Relaxed structures from a DFT study of the reaction Si-CH3 + HCl → Si-Cl + CH4 of one molecule with one Si-CH3 bond in hydrogenated amorphous silicon carbide (SiC:H) with 42% H (modelled as Si40C44H60)

They can include metastable forms, forms that only their symmetry keeps from distorting, and reference structures, such as a clean host or a free molecule. Many lattices were held, and may come from another functional. Learned potentials proposed many of the starting structures, and made any amorphous part.

A cell of the film after the reaction, with the volatile product taken out (43 C, 1 Cl, 57 H and 40 Si atoms), relaxed in r2SCAN+rVV10:
141
Lattice="11.2553 -0.079 0.1815 -0.0796 11.4437 -0.0946 0.1815 -0.0948 11.2771" pbc="T T T"
C 4.056 9.815 0.04
C 0.744 3.042 0.138
Si 0.353 6.829 0.122
H 10.204 9.428 0.095
Si 8.16 10.774 0.098
H 6.044 7.816 0.19
Cl 6.416 2.914 0.421
C 1.962 5.944 0.426
C 1.644 0.142 0.695
H 9.538 5.611 0.655
H 1.719 8.903 0.767
H 3.214 3.612 0.956
H 2.663 6.512 1.045
Si 7.915 1.6 1.12
Si 1.874 4.23 1.069
H 4.292 10.011 1.093
C 9.324 2.866 1.167
Si 8.789 8.024 1.25
H 4.408 1.73 1.294
Si 10.97 11.3 1.29
H 7.561 5.825 1.427
C 10.651 7.688 1.64
Si 10.966 2.095 1.65
H 8.93 3.721 1.73
C 7.992 9.727 1.713
H 6.929 9.477 1.845
H 11.17 8.585 1.986
C 7.782 6.671 2.092
Si 2.329 0.786 2.347
C 4.139 1.456 2.316
H 6.819 7.054 2.442
H 10.636 7.006 2.504
H 5.365 10.417 2.596
H 3.976 4.235 2.847
H 0.389 5.029 2.838
C 7.366 1.012 2.856
C 0.823 1.909 2.914
C 1.439 4.681 2.865
H 8.308 6.277 2.972
Si 5.494 0.391 3.121
H 2.041 5.553 3.139
C 10.395 10.848 3.072
Si 8.458 10.933 3.123
Si 4.254 2.935 3.499
H 8.522 3.471 3.615
H 9.62 8.205 3.914
H 2.073 10.123 3.872
C 1.976 11.214 3.852
Si 7.501 2.479 4.034
Si 1.398 3.229 4.007
Si 0.325 0.56 4.094
C 5.822 3.17 4.438
H 6.018 5.943 4.428
Si 10.107 9.51 4.428
H 6.933 8.259 4.718
C 2.956 2.511 4.785
C 4.992 0.371 4.952
C 8.593 10.455 4.96
Si 3.116 0.632 5.207
H 9.754 4.739 5.178
H 3.249 5.48 5.214
H 5.179 10.83 5.243
Si 5.688 4.814 5.335
H 0.829 8.629 5.455
Si 5.818 1.843 5.801
C 7.767 1.914 5.804
Si 7.568 9.128 5.751
H 10.177 6.7 5.885
C 11.155 9.062 5.924
C 10.925 1.132 6.016
Si 11.308 3.064 6.019
C 3.904 5.029 5.974
C 9.845 4.219 6.139
Si 9.06 0.548 6.184
H 0.183 10.042 6.297
Si 3.201 3.337 6.414
H 4.371 8.368 6.632
Si 8.233 3.511 6.725
H 6.186 11.016 6.736
H 3.961 5.751 6.793
C 6.772 4.803 6.874
H 10.117 4.985 6.873
Si 10.163 7.757 6.925
C 6.519 10.007 6.926
C 2.534 0.314 7.03
H 2.465 9.044 7.001
C 1.433 3.131 7.185
C 8.362 8.156 7.222
C 4.746 2.413 7.253
Si 0.989 1.276 7.361
H 2.759 7.221 7.6
Si 5.2 9.049 7.66
Si 7.257 6.544 7.815
H 0.133 6.151 7.938
C 8.727 0.103 7.982
Si 2.591 10.151 7.965
H 8.621 2.994 8.06
H 1.219 3.667 8.119
Si 3.939 0.929 8.153
Si 5.742 3.746 8.168
Si 7.832 9.906 8.207
H 7.879 0.748 8.276
H 2.324 5.804 8.485
C 10.925 7.008 8.489
H 10.431 9.839 8.518
C 4.355 10.541 8.502
H 9.542 0.4 8.632
C 2.678 6.839 8.625
C 5.879 7.576 8.72
H 8.367 4.534 8.798
H 6.721 2.993 8.981
C 8.159 5.548 9.131
C 0.459 0.909 9.15
H 2.99 2.725 9.28
Si 1.149 7.752 9.341
H 3.724 4.304 9.435
C 4.726 4.741 9.387
Si 4.419 6.583 9.387
H 10.806 1.413 9.523
C 1.547 9.611 9.46
Si 11.217 10.505 9.59
C 3.276 1.757 9.714
H 10.112 3.115 9.664
Si 9.631 6.4 9.776
H 7.525 5.435 10.026
C 7.123 10.002 10.015
Si 5.309 10.643 10.115
H 9.24 8.654 10.172
Si 6.96 8.162 10.257
H 4.091 1.995 10.406
H 5.167 4.506 10.365
H 5.519 0.611 10.617
Si 1.673 1.421 10.584
C 8.762 7.789 10.629
H 2.58 5.806 10.707
H 4.34 6.932 10.816
Si 10.543 3.573 11.011
C 10.451 5.404 11.119
H 4.403 8.644 11.182
Si 2.386 9.907 11.162
C 10.228 10.396 11.16

A cell of the film after the reaction, with the volatile product taken out (43 C, 1 Cl, 57 H and 40 Si atoms), relaxed in r2SCAN+rVV10:
141
Lattice="11.2553 -0.079 0.1815 -0.0796 11.4437 -0.0946 0.1815 -0.0948 11.2771" pbc="T T T"
C 4.057 9.822 0.04
C 0.742 3.04 0.133
Si 0.351 6.826 0.12
H 10.203 9.426 0.094
Si 8.16 10.775 0.096
H 6.041 7.812 0.184
Cl 6.424 2.91 0.411
C 1.961 5.944 0.427
C 1.644 0.14 0.691
H 9.535 5.606 0.653
H 1.72 8.9 0.764
H 3.208 3.608 0.96
Si 7.918 1.599 1.119
Si 1.869 4.229 1.068
H 2.658 6.511 1.053
H 4.289 10.031 1.091
C 9.325 2.863 1.167
Si 8.786 8.023 1.246
H 4.412 1.731 1.293
Si 10.971 11.297 1.288
H 7.567 5.818 1.428
Si 10.967 2.092 1.647
C 10.648 7.685 1.637
H 8.931 3.717 1.731
C 7.991 9.726 1.71
H 6.927 9.477 1.841
H 11.167 8.581 1.986
C 7.776 6.671 2.087
Si 2.33 0.785 2.343
C 4.141 1.456 2.314
H 6.808 7.053 2.422
H 10.631 7.001 2.5
H 5.366 10.418 2.596
H 3.975 4.235 2.846
H 0.38 5.023 2.84
C 7.368 1.012 2.855
C 0.824 1.906 2.91
C 1.431 4.68 2.863
H 8.294 6.289 2.977
Si 5.495 0.392 3.121
H 2.03 5.555 3.136
C 10.395 10.846 3.071
Si 8.458 10.931 3.121
Si 4.253 2.935 3.498
H 8.521 3.471 3.616
C 1.977 11.213 3.849
H 9.622 8.201 3.913
H 2.077 10.122 3.87
Si 7.501 2.479 4.035
Si 1.397 3.227 4.004
Si 0.325 0.558 4.092
C 5.821 3.17 4.438
H 6.016 5.944 4.428
Si 10.107 9.507 4.426
H 6.931 8.259 4.716
C 2.955 2.511 4.783
C 4.991 0.373 4.953
C 8.593 10.452 4.957
Si 3.115 0.633 5.206
H 9.756 4.744 5.184
H 3.248 5.483 5.215
H 5.176 10.831 5.243
Si 5.686 4.814 5.335
H 0.829 8.627 5.456
Si 7.567 9.126 5.749
Si 5.816 1.845 5.803
C 7.765 1.913 5.806
H 10.17 6.697 5.885
C 11.154 9.059 5.922
C 10.923 1.129 6.013
Si 11.307 3.06 6.014
C 3.902 5.029 5.973
C 9.846 4.216 6.141
Si 9.058 0.545 6.183
H 0.178 10.04 6.295
Si 3.197 3.338 6.413
H 4.369 8.367 6.627
Si 8.233 3.51 6.726
H 6.183 11.014 6.733
H 3.962 5.749 6.794
C 6.772 4.802 6.873
H 10.117 4.975 6.882
Si 10.16 7.755 6.924
C 6.517 10.006 6.922
C 2.531 0.311 7.027
H 2.463 9.04 6.999
C 1.429 3.129 7.182
C 8.36 8.156 7.223
C 4.742 2.415 7.254
Si 0.987 1.274 7.358
H 2.748 7.195 7.59
Si 5.198 9.048 7.655
Si 7.254 6.542 7.815
H 0.13 6.148 7.933
C 8.724 0.099 7.98
Si 2.589 10.148 7.961
Si 3.936 0.928 8.15
H 8.619 2.994 8.063
H 1.211 3.668 8.114
Si 5.743 3.744 8.171
Si 7.828 9.903 8.204
H 7.876 0.745 8.274
H 2.321 5.788 8.496
C 10.923 7.005 8.486
H 10.43 9.833 8.518
C 4.352 10.54 8.497
H 9.539 0.395 8.63
C 2.673 6.826 8.62
C 5.875 7.577 8.716
H 8.35 4.528 8.811
H 6.724 2.978 8.972
C 0.458 0.905 9.148
C 8.152 5.547 9.135
H 2.984 2.724 9.269
Si 1.148 7.746 9.337
C 4.76 4.75 9.411
Si 4.415 6.585 9.382
H 10.804 1.408 9.52
C 1.547 9.606 9.457
H 3.783 4.279 9.552
Si 11.217 10.501 9.588
C 3.273 1.759 9.709
H 10.107 3.113 9.661
Si 9.628 6.396 9.773
H 7.523 5.45 10.035
C 7.121 10.002 10.012
Si 5.306 10.643 10.109
H 9.24 8.652 10.168
Si 6.958 8.162 10.252
H 4.088 1.999 10.4
H 5.278 4.57 10.364
H 5.517 0.614 10.605
Si 1.671 1.42 10.58
C 8.761 7.788 10.624
H 2.585 5.811 10.711
H 4.325 6.948 10.807
Si 10.54 3.57 11.008
C 10.449 5.401 11.117
H 4.411 8.65 11.195
Si 2.386 9.905 11.158
C 10.228 10.394 11.158

A cell of the film after the gas was taken out (44 C, 60 H and 40 Si atoms), relaxed in r2SCAN+rVV10:
144
Lattice="11.2553 -0.079 0.1815 -0.0796 11.4437 -0.0946 0.1815 -0.0948 11.2771" pbc="T T T"
C 0.83 2.945 0.026
Si 0.437 6.732 0.014
H 6.13 7.714 0.075
C 6.665 2.771 0.344
C 2.046 5.849 0.323
H 9.626 5.515 0.548
C 1.733 0.044 0.582
H 1.808 8.804 0.657
H 3.296 3.518 0.854
H 2.743 6.416 0.949
Si 7.939 1.536 0.979
Si 1.953 4.133 0.961
H 4.379 9.938 0.98
C 9.411 2.761 1.063
Si 8.873 7.936 1.136
H 4.496 1.637 1.185
H 6.432 3.459 1.171
Si 11.056 11.204 1.178
H 7.679 5.723 1.314
Si 11.048 1.995 1.541
C 10.734 7.592 1.529
H 9.03 3.621 1.63
C 8.076 9.634 1.599
H -0.001 8.566 1.697
H 7.012 9.383 1.732
C 7.864 6.58 1.975
Si 2.416 0.692 2.233
C 4.233 1.365 2.208
H 6.885 6.951 2.291
H 10.715 6.908 2.392
H 5.439 10.319 2.492
C 7.445 0.908 2.747
H 4.061 4.138 2.744
H 0.467 4.928 2.733
C 0.913 1.81 2.801
C 1.518 4.584 2.757
H 8.372 6.207 2.874
Si 5.586 0.294 3.017
H 2.117 5.459 3.031
Si 8.538 10.841 3.009
C 10.479 10.752 2.961
Si 4.336 2.837 3.4
H 8.604 3.366 3.511
C 2.064 11.116 3.737
H 9.707 8.105 3.801
H 2.165 10.026 3.756
Si 7.586 2.369 3.926
Si 1.481 3.13 3.896
Si 0.411 0.461 3.98
C 5.908 3.072 4.331
H 6.106 5.844 4.329
Si 10.191 9.412 4.314
H 7.021 8.157 4.604
C 3.038 2.412 4.679
C 5.072 0.275 4.847
C 8.677 10.354 4.847
Si 3.198 0.533 5.097
H 9.838 4.647 5.084
H 3.333 5.384 5.112
H 5.257 10.732 5.136
Si 5.772 4.712 5.232
H 0.914 8.529 5.343
Si 7.654 9.027 5.637
Si 5.902 1.744 5.696
C 7.849 1.811 5.701
Si 0.135 3.04 5.724
H 10.259 6.598 5.777
C 11.239 8.961 5.81
C 11.008 1.03 5.903
C 3.988 4.929 5.869
C 9.93 4.117 6.038
Si 9.143 0.443 6.073
H 0.264 9.942 6.183
Si 3.28 3.239 6.308
H 4.452 8.262 6.519
Si 8.317 3.406 6.62
H 6.266 10.91 6.622
H 4.047 5.65 6.689
C 6.856 4.699 6.772
H 10.2 4.874 6.782
Si 10.248 7.658 6.814
C 6.602 9.902 6.811
C 2.613 0.211 6.918
H 2.545 8.938 6.891
C 4.826 2.315 7.147
C 1.512 3.03 7.075
C 8.446 8.055 7.113
Si 1.069 1.175 7.25
H 2.841 7.092 7.49
Si 5.282 8.945 7.544
Si 7.342 6.446 7.707
H 0.219 6.051 7.824
C 8.81 -0.003 7.87
Si 2.671 10.047 7.852
Si 4.018 0.825 8.038
H 8.699 2.893 7.96
H 1.292 3.568 8.007
Si 5.824 3.643 8.065
Si 7.912 9.802 8.095
H 7.961 0.642 8.164
H 2.408 5.687 8.397
C 11.012 6.908 8.377
H 10.516 9.732 8.411
C 4.436 10.438 8.385
H 9.623 0.291 8.523
C 2.764 6.724 8.52
C 5.962 7.476 8.609
H 8.438 4.432 8.705
H 6.801 2.864 8.863
C 0.538 0.807 9.04
C 8.242 5.453 9.027
H 3.058 2.623 9.151
Si 1.236 7.649 9.231
C 4.854 4.646 9.318
Si 4.505 6.483 9.282
H 10.882 1.309 9.412
C 1.632 9.508 9.35
H 3.877 4.176 9.465
Si 11.299 10.403 9.482
C 3.347 1.658 9.592
H 10.195 3.021 9.557
Si 9.719 6.303 9.665
H 7.609 5.371 9.925
C 7.207 9.904 9.902
Si 5.393 10.537 9.994
Si 7.047 8.067 10.145
H 9.325 8.561 10.061
H 4.154 1.903 10.288
H 5.377 4.465 10.269
H 5.599 0.51 10.482
Si 1.749 1.322 10.473
C 8.849 7.693 10.515
H 2.67 5.717 10.607
H 4.418 6.846 10.707
H 7.337 3.26 10.836
Si 10.625 3.473 10.908
C 10.536 5.306 11.01
H 4.498 8.553 11.088
Si 2.473 9.809 11.051
C 10.309 10.302 11.051
H 5.912 2.299 11.214
C 4.325 9.629 11.207
H 10.461 9.24 11.267
Si 8.421 10.609 11.269

A cell of the film with the gas or its products, at a minimum along the reaction's path (44 C, 1 Cl, 61 H and 40 Si atoms), relaxed in r2SCAN+rVV10:
146
Lattice="11.2553 -0.079 0.1815 -0.0796 11.4437 -0.0946 0.1815 -0.0948 11.2771" pbc="T T T"
C 0.805 3.01 0.032
Si 0.382 6.798 -0.007
C 1.995 5.922 0.309
C 6.607 2.849 0.391
C 1.684 0.099 0.576
H 9.581 5.574 0.551
H 1.796 8.856 0.648
H 3.323 3.601 0.736
Si 1.974 4.191 0.925
H 2.686 6.501 0.931
Si 7.882 1.586 0.972
C 9.367 2.799 1.041
H 4.342 10.038 0.966
Si 8.809 8.012 1.086
H 4.467 1.645 1.176
H 6.386 3.508 1.245
Si 11.009 11.268 1.164
Si 11.011 2.06 1.54
C 10.676 7.719 1.459
H 8.989 3.663 1.602
H 6.652 6.924 1.59
C 8.027 9.698 1.565
H 7.91 5.698 1.729
H 11.169 8.657 1.718
H 6.961 9.458 1.704
C 7.681 6.753 1.917
Si 2.372 0.741 2.227
C 4.198 1.374 2.198
H 10.713 7.121 2.374
H 5.381 10.316 2.516
C 7.387 0.919 2.734
H 4.129 4.122 2.669
H 0.815 5.281 2.735
C 0.871 1.881 2.805
C 1.705 4.645 2.752
Si 5.541 0.299 3.014
H 2.525 5.325 3.002
H 7.68 6.932 2.996
C 10.44 10.814 2.95
Si 8.498 10.88 2.991
Si 4.321 2.846 3.385
H 8.554 3.306 3.439
Cl 9.927 5.263 3.62
H 2.107 10.075 3.738
C 2.019 11.166 3.727
H 9.679 8.158 3.778
Si 7.544 2.365 3.918
Si 1.454 3.206 3.887
H 8.722 5.615 3.893
Si 0.373 0.523 3.976
C 5.879 3.083 4.337
H 6.137 5.846 4.329
Si 10.162 9.46 4.297
H 6.977 8.208 4.602
C 3.006 2.454 4.665
C 5.034 0.304 4.846
C 8.649 10.394 4.833
Si 3.159 0.573 5.088
H 3.316 5.407 5.093
H 5.199 10.757 5.135
Si 5.758 4.722 5.234
H 0.871 8.559 5.341
Si 7.621 9.078 5.63
Si 5.879 1.764 5.701
C 7.836 1.842 5.693
Si 0.13 3.096 5.771
H 10.214 6.646 5.803
C 11.199 9.002 5.801
C 10.992 1.081 5.9
C 3.975 4.965 5.854
Si 9.128 0.483 6.061
H 10.032 5.029 6.064
H 0.233 9.984 6.168
Si 3.277 3.268 6.296
H 4.409 8.341 6.466
C 9.984 4.066 6.57
H 6.238 10.969 6.602
Si 8.258 3.385 6.721
H 4.029 5.692 6.669
C 6.819 4.718 6.787
Si 10.199 7.715 6.823
C 6.567 9.96 6.793
C 2.581 0.246 6.906
H 2.495 8.982 6.885
C 4.807 2.341 7.145
C 1.546 3.057 7.074
C 8.397 8.1 7.108
Si 1.054 1.219 7.246
H 2.77 7.175 7.452
Si 5.238 9.002 7.508
H 10.236 4.261 7.621
Si 7.289 6.479 7.704
H 0.165 6.119 7.804
Si 2.629 10.09 7.843
C 8.789 0.033 7.853
Si 3.98 0.862 8.03
H 1.315 3.616 7.99
H 7.938 0.678 8.139
H 8.385 2.784 8.07
Si 5.745 3.694 8.085
Si 7.872 9.853 8.078
H 2.345 5.764 8.351
C 10.956 6.965 8.377
H 10.489 9.794 8.393
C 4.397 10.479 8.366
H 9.593 0.329 8.517
C 2.697 6.801 8.48
C 5.904 7.528 8.566
H 8.311 4.451 8.777
C 0.507 0.87 9.031
H 6.649 2.957 8.987
C 8.161 5.493 9.055
H 3.038 2.664 9.151
Si 4.433 6.559 9.245
Si 1.18 7.711 9.218
H 3.694 4.296 9.294
C 4.705 4.712 9.265
C 1.589 9.569 9.345
H 10.85 1.374 9.391
H 10.18 3.082 9.546
Si 11.261 10.469 9.47
C 3.314 1.695 9.589
Si 9.659 6.346 9.655
C 7.162 9.969 9.872
H 7.537 5.471 9.964
H 9.273 8.614 10.02
Si 5.359 10.606 9.967
Si 6.988 8.135 10.093
H 4.126 1.93 10.282
H 5.126 4.467 10.252
H 5.582 0.586 10.428
Si 1.713 1.379 10.469
C 8.785 7.752 10.473
H 2.613 5.81 10.59
H 4.352 6.934 10.668
H 7.272 3.366 10.901
Si 10.593 3.53 10.904
C 10.484 5.364 11.006
Si 2.437 9.871 11.042
C 10.256 10.379 11.028
H 4.472 8.644 11.086
H 10.399 9.315 11.236
C 4.291 9.72 11.195
Si 8.368 10.677 11.242
H 5.846 2.397 11.259
H 6.218 7.711 11.276

A cell of the film with the gas or its products, at a minimum along the reaction's path (44 C, 1 Cl, 61 H and 40 Si atoms), relaxed in r2SCAN+rVV10:
146
Lattice="11.2553 -0.079 0.1815 -0.0796 11.4437 -0.0946 0.1815 -0.0948 11.2771" pbc="T T T"
C 0.937 2.933 0.014
Si 0.552 6.713 0
H 6.232 7.717 0.074
C 6.776 2.76 0.329
C 2.16 5.835 0.315
H 9.727 5.497 0.527
C 1.838 0.034 0.571
H 1.91 8.794 0.637
H 3.402 3.503 0.848
H 2.855 6.398 0.948
Si 8.048 1.53 0.971
C 9.519 2.753 1.05
Si 2.059 4.119 0.953
H 4.487 9.933 0.967
H 6.563 3.467 1.145
Si 9.034 7.982 1.095
H 4.598 1.636 1.173
Si 11.163 11.197 1.17
Si 11.153 1.988 1.53
C 10.857 7.582 1.522
H 9.133 3.618 1.607
C 8.182 9.62 1.591
H 0.127 8.549 1.698
H 7.126 9.34 1.728
Cl 7.952 6.436 2.028
Si 2.522 0.684 2.224
C 4.339 1.362 2.197
H 10.805 6.897 2.38
H 3.395 8.267 2.486
H 5.561 10.326 2.452
H 4.995 7.481 2.623
C 7.557 0.901 2.736
H 4.166 4.138 2.742
C 1.618 4.572 2.745
H 0.564 4.909 2.721
C 1.017 1.801 2.791
Si 5.696 0.291 2.999
H 2.211 5.451 3.015
C 10.585 10.741 2.951
Si 8.646 10.833 3.005
C 4.133 7.857 3.18
Si 4.443 2.833 3.39
H 8.714 3.358 3.5
H 2.266 10.02 3.749
C 2.167 11.109 3.727
H 3.691 7.042 3.756
H 9.82 8.094 3.795
Si 7.697 2.363 3.916
Si 1.586 3.12 3.887
H 4.463 8.639 3.869
Si 0.516 0.453 3.971
C 6.016 3.062 4.321
H 6.219 5.836 4.326
Si 10.299 9.401 4.307
H 7.133 8.136 4.591
C 3.145 2.403 4.669
C 5.18 0.262 4.83
C 8.783 10.341 4.838
Si 3.305 0.523 5.085
H 9.939 4.637 5.074
H 3.432 5.356 5.106
H 5.368 10.72 5.119
Si 5.882 4.703 5.223
H 1.024 8.522 5.334
C 0.093 9.032 5.622
Si 7.761 9.007 5.623
Si 6.009 1.732 5.682
C 7.956 1.8 5.69
Si 0.24 3.03 5.715
H 10.374 6.587 5.768
C 11.113 1.02 5.894
C 4.096 4.913 5.863
C 10.035 4.107 6.028
Si 9.248 0.433 6.063
H 0.373 9.934 6.176
Si 3.388 3.224 6.301
H 4.556 8.239 6.518
Si 8.424 3.395 6.611
H 6.37 10.891 6.607
H 4.152 5.64 6.678
C 6.962 4.686 6.766
H 10.306 4.864 6.771
Si 10.357 7.647 6.804
C 6.706 9.884 6.796
C 2.719 0.199 6.906
H 2.654 8.924 6.876
C 4.934 2.3 7.136
C 1.619 3.018 7.066
C 8.555 8.041 7.103
Si 1.175 1.163 7.238
H 2.952 7.078 7.481
Si 5.388 8.928 7.536
Si 7.449 6.431 7.699
H 0.327 6.041 7.814
Si 2.778 10.034 7.837
C 8.913 -0.016 7.859
Si 4.125 0.811 8.026
H 8.807 2.881 7.951
H 1.399 3.555 7.999
Si 5.931 3.628 8.056
Si 8.017 9.787 8.08
H 8.064 0.629 8.152
H 2.516 5.675 8.389
C 11.121 6.898 8.368
H 10.617 9.719 8.405
C 4.542 10.424 8.372
H 9.725 0.278 8.513
C 2.874 6.712 8.511
C 6.071 7.461 8.603
H 8.542 4.419 8.701
H 6.907 2.846 8.852
C 0.643 0.795 9.028
C 8.349 5.441 9.022
H 3.167 2.609 9.139
Si 1.346 7.637 9.22
C 4.962 4.631 9.311
Si 4.614 6.468 9.277
C 1.739 9.498 9.337
Si 0.151 10.471 9.289
H 10.989 1.299 9.399
H 10.303 3.01 9.543
H 3.986 4.16 9.462
C 3.454 1.644 9.581
Si 9.831 6.285 9.654
H 7.724 5.362 9.926
C 7.314 9.892 9.888
H 9.424 8.545 10.042
Si 5.5 10.526 9.98
Si 7.145 8.056 10.14
H 4.261 1.889 10.277
H 5.489 4.453 10.261
H 5.709 0.5 10.465
Si 1.855 1.312 10.462
C 8.956 7.678 10.506
H 2.786 5.705 10.601
H 4.527 6.834 10.701
H 7.444 3.232 10.807
Si 10.733 3.462 10.895
C 10.649 5.294 10.996
Si 2.58 9.802 11.037
C 10.416 10.289 11.043
H 4.604 8.545 11.082
H 6.015 2.289 11.216
H 10.59 9.226 11.243
C 4.431 9.622 11.196
Si 8.522 10.602 11.254

A cell of the film after the reaction, with the volatile product taken out (43 C, 1 Cl, 57 H and 40 Si atoms), relaxed in r2SCAN+rVV10:
141
Lattice="11.2553 -0.079 0.1815 -0.0796 11.4437 -0.0946 0.1815 -0.0948 11.2771" pbc="T T T"
C 0.951 2.935 0.01
Si 0.566 6.714 -0.008
H 6.246 7.716 0.064
C 6.79 2.762 0.324
C 2.174 5.836 0.306
H 9.741 5.5 0.52
C 1.854 0.035 0.566
H 1.935 8.794 0.638
H 3.417 3.503 0.838
Si 2.075 4.121 0.946
H 2.871 6.403 0.933
Si 8.061 1.531 0.966
C 9.533 2.753 1.046
H 4.501 9.941 0.963
H 6.581 3.473 1.139
Si 9.048 7.984 1.087
H 4.619 1.626 1.169
Si 11.179 11.198 1.164
Si 11.168 1.988 1.525
C 10.871 7.583 1.514
H 9.148 3.618 1.604
C 8.199 9.622 1.584
H 0.144 8.55 1.689
H 7.143 9.342 1.72
Cl 7.967 6.439 2.02
Si 2.538 0.683 2.218
C 4.356 1.354 2.193
H 10.819 6.898 2.372
H 5.566 10.308 2.476
C 7.568 0.897 2.731
H 4.183 4.127 2.726
C 1.64 4.575 2.74
H 0.589 4.92 2.717
C 1.034 1.801 2.784
C 10.6 10.743 2.946
Si 5.708 0.282 3.002
H 2.241 5.449 3.013
Si 8.661 10.834 2.999
Si 4.459 2.828 3.383
H 8.729 3.353 3.491
H 2.287 10.017 3.741
C 2.185 11.107 3.721
H 9.834 8.096 3.788
Si 7.71 2.361 3.91
Si 1.602 3.121 3.879
Si 0.532 0.453 3.965
C 6.03 3.063 4.314
H 6.225 5.84 4.311
Si 10.313 9.403 4.301
H 7.141 8.145 4.589
C 3.159 2.404 4.661
C 5.194 0.266 4.832
C 8.799 10.344 4.832
Si 3.319 0.525 5.081
H 9.955 4.642 5.067
H 3.456 5.379 5.095
H 5.378 10.724 5.122
Si 5.895 4.708 5.212
H 1.037 8.526 5.332
C 0.106 9.036 5.617
Si 7.774 9.014 5.619
Si 6.023 1.737 5.679
C 7.97 1.803 5.685
Si 0.255 3.033 5.707
H 10.386 6.59 5.762
C 11.128 1.023 5.887
C 4.11 4.921 5.852
C 10.05 4.11 6.02
Si 9.264 0.436 6.057
H 0.385 9.938 6.172
Si 3.401 3.232 6.29
H 4.573 8.253 6.503
Si 8.438 3.399 6.603
H 6.39 10.902 6.605
H 4.171 5.64 6.673
C 6.977 4.692 6.755
H 10.32 4.865 6.765
Si 10.37 7.65 6.798
C 6.724 9.893 6.794
C 2.733 0.203 6.901
H 2.667 8.929 6.875
C 4.946 2.308 7.13
C 1.633 3.022 7.058
C 8.569 8.046 7.098
Si 1.189 1.168 7.233
H 2.962 7.079 7.469
Si 5.404 8.937 7.527
Si 7.463 6.436 7.69
H 0.34 6.044 7.807
Si 2.793 10.04 7.835
C 8.932 -0.012 7.854
H 8.82 2.886 7.942
Si 4.139 0.818 8.02
H 1.413 3.561 7.989
Si 5.945 3.636 8.048
H 8.084 0.633 8.148
Si 8.034 9.793 8.076
H 2.53 5.677 8.379
C 11.135 6.901 8.361
H 10.634 9.721 8.399
C 4.557 10.43 8.367
H 9.746 0.282 8.506
C 2.886 6.714 8.501
C 6.084 7.468 8.593
H 8.557 4.424 8.689
H 6.922 2.853 8.843
C 0.659 0.798 9.023
C 8.362 5.444 9.012
H 3.18 2.615 9.135
Si 1.361 7.639 9.212
C 4.98 4.639 9.306
Si 4.627 6.474 9.265
C 1.754 9.5 9.334
Si 0.167 10.474 9.283
H 11.004 1.3 9.395
H 10.315 3.01 9.54
H 4.007 4.164 9.464
C 3.468 1.65 9.576
Si 9.844 6.287 9.646
H 7.736 5.364 9.915
C 7.329 9.895 9.883
H 9.439 8.547 10.032
Si 5.516 10.532 9.974
Si 7.159 8.058 10.131
H 4.276 1.893 10.271
H 5.514 4.466 10.252
H 5.727 0.506 10.457
Si 1.87 1.314 10.457
C 8.97 7.681 10.498
H 2.798 5.703 10.59
H 4.535 6.845 10.688
H 7.459 3.231 10.8
Si 10.746 3.462 10.89
C 10.662 5.295 10.989
Si 2.597 9.802 11.033
C 10.431 10.292 11.037
H 4.625 8.551 11.078
H 6.028 2.294 11.213
H 10.603 9.228 11.236
C 4.449 9.628 11.191
Si 8.538 10.605 11.248
